Relaxed structures: Ca3W2N6

In Ca3W2N6, every N atom was replaced by P or As. Each began in the structure of Ca3W2N6, and the atoms and the lattice relaxed within its symmetry.

Ca3W2N6 (I4/mmm), relaxed in rev-vdW-DF2 (CP2K):
{"group": "I4/mmm", "cell": {"a": 3.888, "c": 19.713}, "sites": [["Ca", "2a", 0, 0, 0], ["Ca", "4e", 0, 0, 0.1827], ["N", "4e", 0, 0, 0.3043], ["N", "8g", 0, 0.5, 0.0832], ["W", "4e", 0, 0, 0.3966]]}

Ca3W2P6 (I4/mmm), unstable to distortion according to a learned potential, relaxed in PBEsol (our DFT code):
{"group": "I4/mmm", "cell": {"a": 4.464, "c": 24.032}, "sites": [["Ca", "2a", 0, 0, 0], ["Ca", "4e", 0, 0, 0.174], ["P", "4e", 0, 0, 0.291], ["P", "8g", 0, 0.5, 0.0832], ["W", "4e", 0, 0, 0.3835]]}

Ca3W2P6 (I4/mmm), unstable to distortion according to a learned potential, relaxed in HSE06 (our DFT code):
{"group": "I4/mmm", "cell": {"a": 4.519, "c": 24.14}, "sites": [["Ca", "2a", 0, 0, 0], ["Ca", "4e", 0, 0, 0.1729], ["P", "4e", 0, 0, 0.2926], ["P", "8g", 0, 0.5, 0.0844], ["W", "4e", 0, 0, 0.3839]]}

Ca3W2As6 (I4/mmm), unstable to distortion according to a learned potential, relaxed in PBEsol (our DFT code):
{"group": "I4/mmm", "cell": {"a": 4.58, "c": 25.129}, "sites": [["As", "4e", 0, 0, 0.2874], ["As", "8g", 0, 0.5, 0.083], ["Ca", "2a", 0, 0, 0], ["Ca", "4e", 0, 0, 0.1723], ["W", "4e", 0, 0, 0.3794]]}

Ca3W2As6 (I4/mmm), unstable to distortion according to a learned potential, relaxed in HSE06 (our DFT code):
{"group": "I4/mmm", "cell": {"a": 4.618, "c": 25.426}, "sites": [["As", "4e", 0, 0, 0.2888], ["As", "8g", 0, 0.5, 0.0841], ["Ca", "2a", 0, 0, 0], ["Ca", "4e", 0, 0, 0.1725], ["W", "4e", 0, 0, 0.3791]]}

Ca3W2As6 (I4/mmm), unstable to distortion according to a learned potential, relaxed in rev-vdW-DF2 (CP2K):
{"group": "I4/mmm", "cell": {"a": 4.638, "c": 25.402}, "sites": [["As", "4e", 0, 0, 0.2875], ["As", "8g", 0, 0.5, 0.0825], ["Ca", "2a", 0, 0, 0], ["Ca", "4e", 0, 0, 0.172], ["W", "4e", 0, 0, 0.3793]]}
